Relaxed structures from a DFT study of the reaction Si2H6(g) → SiH3* + SiH3* (dissociative adsorption) at the two atoms of the upper terrace's last dimer (bare Si and bare Si) on otherwise H-covered Si(001)-2×1 with rebonded SB steps

They can include metastable forms and reference structures, such as a clean host or a free molecule. Learned potentials proposed many of the starting structures, and made any amorphous part.

A slab (H96Si206), relaxed in r2SCAN+rVV10 with the first 128 atoms held:
302
Lattice="15.3748 0 0 0 30.7495 0 0 0 27.5" pbc="T T F"
H 1.922 0.789 6
H 5.766 0.789 6
H 9.609 0.789 6
H 13.453 0.789 6
H 1.922 3.055 6
H 5.766 3.055 6
H 9.609 3.055 6
H 13.453 3.055 6
H 1.922 4.633 6
H 5.766 4.633 6
H 9.609 4.633 6
H 13.453 4.633 6
H 1.922 6.899 6
H 5.766 6.899 6
H 9.609 6.899 6
H 13.453 6.899 6
H 1.922 8.476 6
H 5.766 8.476 6
H 9.609 8.476 6
H 13.453 8.476 6
H 1.922 10.742 6
H 5.766 10.742 6
H 9.609 10.742 6
H 13.453 10.742 6
H 1.922 12.32 6
H 5.766 12.32 6
H 9.609 12.32 6
H 13.453 12.32 6
H 1.922 14.586 6
H 5.766 14.586 6
H 9.609 14.586 6
H 13.453 14.586 6
H 1.922 16.164 6
H 5.766 16.164 6
H 9.609 16.164 6
H 13.453 16.164 6
H 1.922 18.43 6
H 5.766 18.43 6
H 9.609 18.43 6
H 13.453 18.43 6
H 1.922 20.007 6
H 5.766 20.007 6
H 9.609 20.007 6
H 13.453 20.007 6
H 1.922 22.273 6
H 5.766 22.273 6
H 9.609 22.273 6
H 13.453 22.273 6
H 1.922 23.851 6
H 5.766 23.851 6
H 9.609 23.851 6
H 13.453 23.851 6
H 1.922 26.117 6
H 5.766 26.117 6
H 9.609 26.117 6
H 13.453 26.117 6
H 1.922 27.695 6
H 5.766 27.695 6
H 9.609 27.695 6
H 13.453 27.695 6
H 1.922 29.961 6
H 5.766 29.961 6
H 9.609 29.961 6
H 13.453 29.961 6
Si 1.922 1.922 6.968
Si 5.766 1.922 6.968
Si 9.609 1.922 6.968
Si 13.453 1.922 6.968
Si 1.922 5.766 6.968
Si 5.766 5.766 6.968
Si 9.609 5.766 6.968
Si 13.453 5.766 6.968
Si 1.922 9.609 6.968
Si 5.766 9.609 6.968
Si 9.609 9.609 6.968
Si 13.453 9.609 6.968
Si 1.922 13.453 6.968
Si 5.766 13.453 6.968
Si 9.609 13.453 6.968
Si 13.453 13.453 6.968
Si 1.922 17.297 6.968
Si 5.766 17.297 6.968
Si 9.609 17.297 6.968
Si 13.453 17.297 6.968
Si 1.922 21.14 6.968
Si 5.766 21.14 6.968
Si 9.609 21.14 6.968
Si 13.453 21.14 6.968
Si 1.922 24.984 6.968
Si 5.766 24.984 6.968
Si 9.609 24.984 6.968
Si 13.453 24.984 6.968
Si 1.922 28.828 6.968
Si 5.766 28.828 6.968
Si 9.609 28.828 6.968
Si 13.453 28.828 6.968
Si 0 1.922 8.327
Si 3.844 1.922 8.327
Si 7.687 1.922 8.327
Si 11.531 1.922 8.327
Si 0 5.766 8.327
Si 3.844 5.766 8.327
Si 7.687 5.766 8.327
Si 11.531 5.766 8.327
Si 0 9.609 8.327
Si 3.844 9.609 8.327
Si 7.687 9.609 8.327
Si 11.531 9.609 8.327
Si 0 13.453 8.327
Si 3.844 13.453 8.327
Si 7.687 13.453 8.327
Si 11.531 13.453 8.327
Si 0 17.297 8.327
Si 3.844 17.297 8.327
Si 7.687 17.297 8.327
Si 11.531 17.297 8.327
Si 0 21.14 8.327
Si 3.844 21.14 8.327
Si 7.687 21.14 8.327
Si 11.531 21.14 8.327
Si 0 24.984 8.327
Si 3.844 24.984 8.327
Si 7.687 24.984 8.327
Si 11.531 24.984 8.327
Si 0 28.828 8.327
Si 3.844 28.828 8.327
Si 7.687 28.828 8.327
Si 11.531 28.828 8.327
Si 0 3.844 9.63
Si 3.844 3.844 9.63
Si 7.688 3.844 9.63
Si 11.531 3.844 9.63
Si 3.858 11.526 9.617
Si 7.657 11.524 9.612
Si 11.539 11.528 9.618
Si 15.346 11.526 9.616
Si 3.864 26.91 9.616
Si 7.669 26.911 9.616
Si 11.551 26.911 9.615
Si 15.356 26.911 9.615
Si 3.872 15.38 9.671
Si 7.671 15.379 9.673
Si 11.56 15.38 9.668
Si 15.35 15.381 9.668
Si 3.876 19.219 9.711
Si 7.653 19.22 9.709
Si 11.565 19.221 9.707
Si 15.34 19.218 9.713
Si 3.87 23.056 9.67
Si 7.664 23.057 9.669
Si 11.557 23.057 9.668
Si 15.351 23.057 9.669
Si 3.844 7.717 9.792
Si 7.688 7.718 9.795
Si 11.536 7.716 9.793
Si 15.371 7.718 9.794
Si 3.846 30.719 9.794
Si 7.686 30.719 9.794
Si 11.533 30.719 9.794
Si 15.373 30.719 9.794
Si 1.922 3.843 10.944
Si 5.766 3.842 10.944
Si 9.61 3.843 10.944
Si 13.453 3.843 10.945
Si 1.915 11.495 10.866
Si 9.59 11.495 10.868
Si 1.923 26.939 10.869
Si 9.61 26.943 10.869
Si 5.761 11.579 10.961
Si 13.443 11.578 10.96
Si 1.923 15.382 10.951
Si 9.62 15.383 10.96
Si 1.922 19.218 11.007
Si 9.61 19.233 10.997
Si 1.923 23.056 10.953
Si 9.611 23.061 10.953
Si 5.766 26.857 10.958
Si 13.454 26.858 10.957
Si 5.773 15.425 11.077
Si 13.456 15.43 11.073
Si 5.767 23.009 11.074
Si 13.454 23.01 11.072
Si 1.921 7.756 11.233
Si 5.764 7.772 11.24
Si 9.616 7.755 11.233
Si 13.453 7.779 11.247
Si 5.765 19.22 11.173
Si 13.45 19.217 11.177
Si 1.922 30.679 11.234
Si 5.766 30.659 11.244
Si 9.61 30.68 11.234
Si 13.453 30.659 11.245
Si 1.912 13.393 12.155
Si 9.624 13.394 12.174
Si 1.923 25.043 12.161
Si 9.611 25.047 12.16
Si 5.761 13.468 12.349
Si 13.44 13.471 12.336
Si 1.921 17.268 12.306
Si 9.639 17.284 12.294
Si 1.923 21.167 12.305
Si 9.614 21.174 12.303
Si 5.768 24.967 12.339
Si 13.454 24.967 12.337
Si 1.922 2.009 12.428
Si 5.766 2.003 12.426
Si 9.61 2.01 12.428
Si 13.453 2.003 12.426
Si 1.922 5.677 12.428
Si 5.766 5.682 12.426
Si 9.611 5.676 12.428
Si 13.453 5.684 12.426
Si 1.918 9.847 12.523
Si 9.631 9.845 12.522
Si 1.923 28.588 12.525
Si 9.611 28.591 12.524
Si 5.761 9.87 12.555
Si 13.448 9.88 12.563
Si 5.763 17.272 12.555
Si 13.44 17.271 12.561
Si 5.77 21.165 12.56
Si 13.453 21.166 12.554
Si 5.766 28.558 12.559
Si 13.454 28.558 12.559
Si -0.001 2.638 13.641
Si 3.845 2.637 13.641
Si 7.686 2.638 13.641
Si 11.533 2.637 13.642
Si 3.845 5.048 13.641
Si 7.687 5.049 13.64
Si 11.534 5.048 13.642
Si 15.373 5.049 13.641
Si 0.051 13.132 13.559
Si 3.768 13.128 13.563
Si 7.744 13.078 13.571
Si 11.468 13.173 13.592
Si 0.063 25.303 13.567
Si 3.783 25.303 13.567
Si 7.752 25.309 13.567
Si 11.47 25.305 13.567
Si 0.02 10.634 13.734
Si 3.815 10.631 13.734
Si 7.72 10.589 13.725
Si 11.518 10.664 13.745
Si 0.024 27.802 13.736
Si 3.821 27.802 13.736
Si 7.712 27.806 13.735
Si 11.508 27.804 13.736
Si 11.412 17.13 13.823
Si 0.108 17.182 13.799
Si 3.727 17.179 13.811
Si 7.816 17.234 13.778
Si 0.115 21.256 13.803
Si 3.73 21.256 13.805
Si 7.81 21.268 13.806
Si 11.419 21.255 13.805
Si 8.681 15.083 14.555
Si 0.689 15.066 14.891
Si 3.104 15.061 14.89
Si 0.712 23.369 14.9
Si 3.132 23.37 14.901
Si 8.405 23.379 14.901
Si 10.825 23.371 14.9
H 0 2.112 15.039
H 3.845 2.112 15.039
H 7.687 2.113 15.039
H 11.532 2.11 15.039
H 0 5.575 15.039
H 3.845 5.574 15.039
H 7.687 5.576 15.038
H 11.532 5.574 15.039
Si 0.71 19.217 14.979
Si 3.126 19.219 14.983
Si 8.432 19.241 14.983
Si 10.845 19.205 14.975
H 0.04 10.146 15.145
H 3.801 10.147 15.147
H 7.727 10.125 15.144
H 11.488 10.143 15.145
Si 10.952 15.066 15.086
H 0.04 28.293 15.146
H 3.805 28.293 15.146
H 7.728 28.298 15.145
H 11.493 28.296 15.145
H 5.563 12.541 15.938
H 3.562 15.042 16.315
H 0.217 15.065 16.309
H 0.228 23.369 16.314
H 3.616 23.369 16.314
H 7.918 23.377 16.314
H 11.31 23.374 16.313
H 8.075 15.131 16.378
H 5.914 16.185 16.387
H 0.219 19.217 16.39
H 3.619 19.218 16.394
H 7.917 19.207 16.386
H 11.321 19.223 16.391
Si 6.748 15.224 17.145
Si 5.908 13.047 17.29
H 6.966 12.191 17.883
H 4.703 13.029 18.154
H 7.127 15.795 18.462

A slab (H96Si206), relaxed in r2SCAN+rVV10 with the first 128 atoms held:
302
Lattice="15.3748 0 0 0 30.7495 0 0 0 27.5" pbc="T T F"
H 1.922 0.789 6
H 5.766 0.789 6
H 9.609 0.789 6
H 13.453 0.789 6
H 1.922 3.055 6
H 5.766 3.055 6
H 9.609 3.055 6
H 13.453 3.055 6
H 1.922 4.633 6
H 5.766 4.633 6
H 9.609 4.633 6
H 13.453 4.633 6
H 1.922 6.899 6
H 5.766 6.899 6
H 9.609 6.899 6
H 13.453 6.899 6
H 1.922 8.476 6
H 5.766 8.476 6
H 9.609 8.476 6
H 13.453 8.476 6
H 1.922 10.742 6
H 5.766 10.742 6
H 9.609 10.742 6
H 13.453 10.742 6
H 1.922 12.32 6
H 5.766 12.32 6
H 9.609 12.32 6
H 13.453 12.32 6
H 1.922 14.586 6
H 5.766 14.586 6
H 9.609 14.586 6
H 13.453 14.586 6
H 1.922 16.164 6
H 5.766 16.164 6
H 9.609 16.164 6
H 13.453 16.164 6
H 1.922 18.43 6
H 5.766 18.43 6
H 9.609 18.43 6
H 13.453 18.43 6
H 1.922 20.007 6
H 5.766 20.007 6
H 9.609 20.007 6
H 13.453 20.007 6
H 1.922 22.273 6
H 5.766 22.273 6
H 9.609 22.273 6
H 13.453 22.273 6
H 1.922 23.851 6
H 5.766 23.851 6
H 9.609 23.851 6
H 13.453 23.851 6
H 1.922 26.117 6
H 5.766 26.117 6
H 9.609 26.117 6
H 13.453 26.117 6
H 1.922 27.695 6
H 5.766 27.695 6
H 9.609 27.695 6
H 13.453 27.695 6
H 1.922 29.961 6
H 5.766 29.961 6
H 9.609 29.961 6
H 13.453 29.961 6
Si 1.922 1.922 6.968
Si 5.766 1.922 6.968
Si 9.609 1.922 6.968
Si 13.453 1.922 6.968
Si 1.922 5.766 6.968
Si 5.766 5.766 6.968
Si 9.609 5.766 6.968
Si 13.453 5.766 6.968
Si 1.922 9.609 6.968
Si 5.766 9.609 6.968
Si 9.609 9.609 6.968
Si 13.453 9.609 6.968
Si 1.922 13.453 6.968
Si 5.766 13.453 6.968
Si 9.609 13.453 6.968
Si 13.453 13.453 6.968
Si 1.922 17.297 6.968
Si 5.766 17.297 6.968
Si 9.609 17.297 6.968
Si 13.453 17.297 6.968
Si 1.922 21.14 6.968
Si 5.766 21.14 6.968
Si 9.609 21.14 6.968
Si 13.453 21.14 6.968
Si 1.922 24.984 6.968
Si 5.766 24.984 6.968
Si 9.609 24.984 6.968
Si 13.453 24.984 6.968
Si 1.922 28.828 6.968
Si 5.766 28.828 6.968
Si 9.609 28.828 6.968
Si 13.453 28.828 6.968
Si 0 1.922 8.327
Si 3.844 1.922 8.327
Si 7.687 1.922 8.327
Si 11.531 1.922 8.327
Si 0 5.766 8.327
Si 3.844 5.766 8.327
Si 7.687 5.766 8.327
Si 11.531 5.766 8.327
Si 0 9.609 8.327
Si 3.844 9.609 8.327
Si 7.687 9.609 8.327
Si 11.531 9.609 8.327
Si 0 13.453 8.327
Si 3.844 13.453 8.327
Si 7.687 13.453 8.327
Si 11.531 13.453 8.327
Si 0 17.297 8.327
Si 3.844 17.297 8.327
Si 7.687 17.297 8.327
Si 11.531 17.297 8.327
Si 0 21.14 8.327
Si 3.844 21.14 8.327
Si 7.687 21.14 8.327
Si 11.531 21.14 8.327
Si 0 24.984 8.327
Si 3.844 24.984 8.327
Si 7.687 24.984 8.327
Si 11.531 24.984 8.327
Si 0 28.828 8.327
Si 3.844 28.828 8.327
Si 7.687 28.828 8.327
Si 11.531 28.828 8.327
Si 0 3.844 9.63
Si 3.844 3.844 9.63
Si 7.688 3.844 9.63
Si 11.532 3.843 9.63
Si 3.859 11.526 9.616
Si 7.659 11.524 9.612
Si 11.541 11.528 9.619
Si 15.349 11.526 9.615
Si 3.864 26.911 9.616
Si 7.668 26.911 9.616
Si 11.551 26.911 9.615
Si 15.355 26.911 9.615
Si 3.872 15.38 9.671
Si 7.671 15.379 9.674
Si 11.559 15.38 9.669
Si 15.351 15.381 9.669
Si 3.875 19.219 9.71
Si 7.654 19.22 9.709
Si 11.565 19.22 9.709
Si 15.338 19.218 9.712
Si 3.869 23.057 9.669
Si 7.663 23.057 9.669
Si 11.556 23.057 9.667
Si 15.35 23.057 9.668
Si 3.844 7.717 9.792
Si 7.689 7.718 9.794
Si 11.537 7.716 9.792
Si 15.372 7.718 9.794
Si 3.846 30.719 9.794
Si 7.686 30.719 9.794
Si 11.533 30.719 9.794
Si 15.373 30.719 9.794
Si 1.922 3.843 10.944
Si 5.766 3.842 10.944
Si 9.61 3.843 10.944
Si 13.453 3.843 10.945
Si 1.917 11.496 10.868
Si 9.592 11.495 10.868
Si 1.922 26.94 10.869
Si 9.61 26.942 10.869
Si 5.762 11.578 10.958
Si 13.447 11.579 10.96
Si 1.924 15.381 10.953
Si 9.618 15.382 10.962
Si 1.92 19.219 11.006
Si 9.61 19.227 11.001
Si 1.922 23.057 10.952
Si 9.611 23.061 10.952
Si 5.766 26.857 10.958
Si 13.453 26.858 10.957
Si 5.772 15.427 11.077
Si 13.456 15.428 11.074
Si 5.766 23.009 11.074
Si 13.453 23.011 11.07
Si 1.922 7.757 11.233
Si 5.765 7.771 11.238
Si 9.617 7.755 11.232
Si 13.454 7.779 11.247
Si 5.764 19.221 11.172
Si 13.449 19.214 11.179
Si 1.922 30.679 11.234
Si 5.766 30.659 11.245
Si 9.61 30.68 11.234
Si 13.453 30.659 11.245
Si 1.918 13.393 12.159
Si 9.629 13.393 12.177
Si 1.922 25.044 12.161
Si 9.61 25.046 12.161
Si 5.762 13.468 12.344
Si 13.445 13.47 12.337
Si 1.919 17.27 12.305
Si 9.639 17.279 12.302
Si 1.92 21.169 12.302
Si 9.614 21.173 12.301
Si 5.767 24.967 12.34
Si 13.453 24.967 12.336
Si 1.922 2.009 12.428
Si 5.766 2.003 12.426
Si 9.61 2.01 12.428
Si 13.453 2.003 12.426
Si 1.922 5.677 12.428
Si 5.766 5.682 12.426
Si 9.612 5.676 12.427
Si 13.453 5.684 12.426
Si 1.92 9.848 12.524
Si 9.634 9.844 12.52
Si 1.922 28.588 12.525
Si 9.61 28.59 12.525
Si 5.762 9.868 12.552
Si 13.45 9.88 12.562
Si 5.761 17.276 12.556
Si 13.438 17.267 12.564
Si 5.766 21.165 12.557
Si 13.45 21.167 12.551
Si 5.766 28.558 12.559
Si 13.453 28.558 12.559
Si -0.001 2.638 13.641
Si 3.846 2.638 13.641
Si 7.687 2.638 13.641
Si 11.534 2.637 13.642
Si -0.002 5.049 13.641
Si 3.845 5.049 13.641
Si 7.687 5.05 13.64
Si 11.534 5.048 13.642
Si 0.057 13.134 13.564
Si 3.776 13.127 13.566
Si 7.742 13.07 13.566
Si 11.473 13.172 13.593
Si 0.062 25.304 13.566
Si 3.781 25.304 13.567
Si 7.751 25.308 13.568
Si 11.47 25.304 13.567
Si 0.023 10.635 13.735
Si 3.82 10.629 13.735
Si 7.721 10.582 13.722
Si 11.52 10.665 13.744
Si 0.024 27.803 13.736
Si 3.82 27.803 13.736
Si 7.712 27.805 13.736
Si 11.508 27.803 13.736
Si 11.413 17.117 13.831
Si 0.108 17.178 13.799
Si 3.724 17.184 13.809
Si 7.811 17.225 13.785
Si 0.111 21.26 13.799
Si 3.726 21.26 13.803
Si 7.808 21.27 13.799
Si 11.419 21.253 13.804
Si 8.669 15.063 14.584
Si 0.705 15.067 14.899
Si 3.125 15.064 14.894
Si 0.709 23.371 14.899
Si 3.129 23.372 14.9
Si 8.403 23.377 14.901
Si 10.824 23.369 14.9
H 0 2.112 15.039
H 3.845 2.112 15.039
H 7.687 2.113 15.039
H 11.533 2.11 15.039
H 0 5.575 15.039
H 3.845 5.575 15.039
H 7.687 5.576 15.038
H 11.532 5.575 15.039
Si 0.699 19.22 14.973
Si 3.111 19.226 14.977
Si 8.435 19.245 14.972
Si 10.848 19.201 14.971
H 0.042 10.145 15.145
H 3.806 10.138 15.145
H 7.73 10.119 15.141
H 11.491 10.141 15.143
Si 10.959 15.049 15.108
H 0.04 28.294 15.146
H 3.804 28.294 15.146
H 7.727 28.297 15.145
H 11.492 28.295 15.145
H 7.809 15.032 16.266
H 0.23 15.067 16.315
H 3.614 15.055 16.307
H 5.535 17.486 16.265
H 0.225 23.369 16.312
H 3.614 23.369 16.314
H 7.915 23.366 16.313
H 11.308 23.371 16.313
H 0.212 19.222 16.385
H 3.585 19.236 16.395
H 7.925 19.237 16.379
H 11.315 19.225 16.391
H 9.113 16.812 17.268
Si 7.943 15.941 17.508
Si 5.936 17.136 17.649
H 4.882 16.313 18.287
H 6.162 18.372 18.438
H 8.22 14.988 18.61

A slab (H96Si206), relaxed in r2SCAN+rVV10 with the first 128 atoms held:
302
Lattice="15.3748 0 0 0 30.7495 0 0 0 27.5" pbc="T T F"
H 1.922 0.789 6
H 5.766 0.789 6
H 9.609 0.789 6
H 13.453 0.789 6
H 1.922 3.055 6
H 5.766 3.055 6
H 9.609 3.055 6
H 13.453 3.055 6
H 1.922 4.633 6
H 5.766 4.633 6
H 9.609 4.633 6
H 13.453 4.633 6
H 1.922 6.899 6
H 5.766 6.899 6
H 9.609 6.899 6
H 13.453 6.899 6
H 1.922 8.476 6
H 5.766 8.476 6
H 9.609 8.476 6
H 13.453 8.476 6
H 1.922 10.742 6
H 5.766 10.742 6
H 9.609 10.742 6
H 13.453 10.742 6
H 1.922 12.32 6
H 5.766 12.32 6
H 9.609 12.32 6
H 13.453 12.32 6
H 1.922 14.586 6
H 5.766 14.586 6
H 9.609 14.586 6
H 13.453 14.586 6
H 1.922 16.164 6
H 5.766 16.164 6
H 9.609 16.164 6
H 13.453 16.164 6
H 1.922 18.43 6
H 5.766 18.43 6
H 9.609 18.43 6
H 13.453 18.43 6
H 1.922 20.007 6
H 5.766 20.007 6
H 9.609 20.007 6
H 13.453 20.007 6
H 1.922 22.273 6
H 5.766 22.273 6
H 9.609 22.273 6
H 13.453 22.273 6
H 1.922 23.851 6
H 5.766 23.851 6
H 9.609 23.851 6
H 13.453 23.851 6
H 1.922 26.117 6
H 5.766 26.117 6
H 9.609 26.117 6
H 13.453 26.117 6
H 1.922 27.695 6
H 5.766 27.695 6
H 9.609 27.695 6
H 13.453 27.695 6
H 1.922 29.961 6
H 5.766 29.961 6
H 9.609 29.961 6
H 13.453 29.961 6
Si 1.922 1.922 6.968
Si 5.766 1.922 6.968
Si 9.609 1.922 6.968
Si 13.453 1.922 6.968
Si 1.922 5.766 6.968
Si 5.766 5.766 6.968
Si 9.609 5.766 6.968
Si 13.453 5.766 6.968
Si 1.922 9.609 6.968
Si 5.766 9.609 6.968
Si 9.609 9.609 6.968
Si 13.453 9.609 6.968
Si 1.922 13.453 6.968
Si 5.766 13.453 6.968
Si 9.609 13.453 6.968
Si 13.453 13.453 6.968
Si 1.922 17.297 6.968
Si 5.766 17.297 6.968
Si 9.609 17.297 6.968
Si 13.453 17.297 6.968
Si 1.922 21.14 6.968
Si 5.766 21.14 6.968
Si 9.609 21.14 6.968
Si 13.453 21.14 6.968
Si 1.922 24.984 6.968
Si 5.766 24.984 6.968
Si 9.609 24.984 6.968
Si 13.453 24.984 6.968
Si 1.922 28.828 6.968
Si 5.766 28.828 6.968
Si 9.609 28.828 6.968
Si 13.453 28.828 6.968
Si 0 1.922 8.327
Si 3.844 1.922 8.327
Si 7.687 1.922 8.327
Si 11.531 1.922 8.327
Si 0 5.766 8.327
Si 3.844 5.766 8.327
Si 7.687 5.766 8.327
Si 11.531 5.766 8.327
Si 0 9.609 8.327
Si 3.844 9.609 8.327
Si 7.687 9.609 8.327
Si 11.531 9.609 8.327
Si 0 13.453 8.327
Si 3.844 13.453 8.327
Si 7.687 13.453 8.327
Si 11.531 13.453 8.327
Si 0 17.297 8.327
Si 3.844 17.297 8.327
Si 7.687 17.297 8.327
Si 11.531 17.297 8.327
Si 0 21.14 8.327
Si 3.844 21.14 8.327
Si 7.687 21.14 8.327
Si 11.531 21.14 8.327
Si 0 24.984 8.327
Si 3.844 24.984 8.327
Si 7.687 24.984 8.327
Si 11.531 24.984 8.327
Si 0 28.828 8.327
Si 3.844 28.828 8.327
Si 7.687 28.828 8.327
Si 11.531 28.828 8.327
Si 0 3.844 9.63
Si 3.844 3.844 9.63
Si 7.688 3.844 9.63
Si 11.532 3.844 9.63
Si 3.857 11.526 9.615
Si 7.66 11.524 9.612
Si 11.544 11.527 9.618
Si 15.349 11.527 9.616
Si 3.864 26.911 9.616
Si 7.668 26.911 9.616
Si 11.551 26.911 9.615
Si 15.356 26.911 9.615
Si 3.87 15.38 9.67
Si 7.67 15.379 9.672
Si 11.56 15.38 9.669
Si 15.349 15.381 9.669
Si 3.873 19.219 9.709
Si 7.654 19.22 9.708
Si 11.566 19.22 9.71
Si 15.338 19.218 9.713
Si 3.869 23.056 9.669
Si 7.664 23.056 9.669
Si 11.557 23.057 9.668
Si 15.35 23.057 9.668
Si 3.844 7.717 9.793
Si 7.688 7.718 9.795
Si 11.537 7.717 9.793
Si 15.372 7.718 9.795
Si 3.846 30.719 9.794
Si 7.686 30.719 9.794
Si 11.533 30.719 9.794
Si 15.373 30.719 9.794
Si 1.922 3.843 10.944
Si 5.766 3.843 10.944
Si 9.61 3.843 10.944
Si 13.453 3.844 10.945
Si 1.917 11.497 10.869
Si 9.596 11.492 10.866
Si 1.922 26.94 10.869
Si 9.61 26.942 10.869
Si 5.761 11.577 10.955
Si 13.447 11.581 10.962
Si 1.922 15.381 10.953
Si 9.617 15.383 10.96
Si 1.92 19.218 11.006
Si 9.609 19.228 11
Si 1.922 23.056 10.953
Si 9.611 23.059 10.953
Si 5.766 26.857 10.958
Si 13.454 26.857 10.957
Si 5.771 15.427 11.072
Si 13.455 15.429 11.077
Si 5.767 23.009 11.074
Si 13.454 23.009 11.072
Si 1.921 7.757 11.234
Si 5.765 7.772 11.239
Si 9.616 7.756 11.233
Si 13.453 7.78 11.247
Si 5.764 19.223 11.169
Si 13.45 19.214 11.18
Si 1.922 30.679 11.234
Si 5.766 30.659 11.245
Si 9.61 30.68 11.234
Si 13.453 30.659 11.245
Si 1.917 13.394 12.162
Si 9.628 13.39 12.167
Si 1.923 25.043 12.161
Si 9.611 25.046 12.161
Si 5.757 13.468 12.337
Si 13.442 13.472 12.342
Si 1.919 17.269 12.305
Si 9.637 17.28 12.3
Si 1.922 21.168 12.304
Si 9.614 21.172 12.303
Si 5.767 24.967 12.339
Si 13.454 24.967 12.337
Si 1.922 2.009 12.428
Si 5.766 2.003 12.426
Si 9.61 2.01 12.428
Si 13.453 2.003 12.426
Si 1.922 5.677 12.428
Si 5.766 5.682 12.426
Si 9.611 5.677 12.428
Si 13.453 5.685 12.426
Si 1.92 9.848 12.525
Si 9.632 9.845 12.522
Si 5.757 17.276 12.548
Si 1.922 28.588 12.525
Si 9.61 28.59 12.525
Si 5.761 9.87 12.552
Si 13.45 9.882 12.564
Si 13.438 17.268 12.567
Si 5.767 21.165 12.558
Si 13.453 21.165 12.555
Si 5.766 28.558 12.559
Si 13.454 28.558 12.559
Si 7.741 13.077 13.549
Si -0.001 2.638 13.641
Si 3.845 2.638 13.641
Si 7.687 2.638 13.641
Si 11.533 2.637 13.642
Si 3.845 5.049 13.641
Si 7.687 5.05 13.64
Si 11.534 5.048 13.642
Si 15.373 5.049 13.641
Si 0.056 13.136 13.567
Si 3.776 13.13 13.569
Si 11.465 13.174 13.594
Si 0.063 25.303 13.567
Si 3.782 25.303 13.567
Si 7.752 25.307 13.567
Si 11.47 25.304 13.567
Si 0.023 10.636 13.737
Si 3.82 10.631 13.736
Si 7.721 10.59 13.722
Si 11.517 10.666 13.745
Si 0.024 27.802 13.736
Si 3.82 27.802 13.736
Si 7.712 27.805 13.736
Si 11.508 27.803 13.736
Si 11.408 17.128 13.832
Si 0.11 17.18 13.803
Si 3.726 17.182 13.804
Si 7.804 17.237 13.777
Si 0.115 21.256 13.803
Si 3.729 21.257 13.804
Si 7.808 21.267 13.803
Si 11.419 21.253 13.806
Si 8.628 15.077 14.588
Si 0.708 15.068 14.901
Si 3.13 15.067 14.9
Si 0.712 23.369 14.9
Si 3.132 23.37 14.9
Si 8.403 23.377 14.901
Si 10.823 23.37 14.9
H 0 2.112 15.039
H 3.845 2.112 15.039
H 7.687 2.113 15.039
H 11.532 2.111 15.039
H 0 5.575 15.039
H 3.845 5.575 15.039
H 7.687 5.576 15.038
H 11.532 5.574 15.04
Si 0.712 19.217 14.98
Si 3.127 19.22 14.981
Si 8.427 19.241 14.983
Si 10.841 19.205 14.976
H 0.041 10.145 15.146
H 3.807 10.139 15.145
H 7.729 10.13 15.142
H 11.491 10.14 15.144
Si 10.936 15.06 15.104
H 0.04 28.293 15.146
H 3.805 28.294 15.146
H 7.728 28.296 15.145
H 11.492 28.295 15.145
H 7.808 15.082 16.18
H 0.23 15.068 16.317
H 3.62 15.067 16.312
H 0.228 23.369 16.314
H 3.617 23.369 16.314
H 7.917 23.373 16.313
H 11.307 23.373 16.314
H 0.222 19.219 16.391
H 3.622 19.218 16.391
H 7.913 19.213 16.386
H 11.313 19.225 16.394
H 9.699 12.349 16.476
Si 8.487 15.046 17.586
H 9.197 16.335 17.725
Si 9.72 13.067 17.774
H 11.105 13.342 18.214
H 7.252 15.066 18.424
H 9.04 12.218 18.791
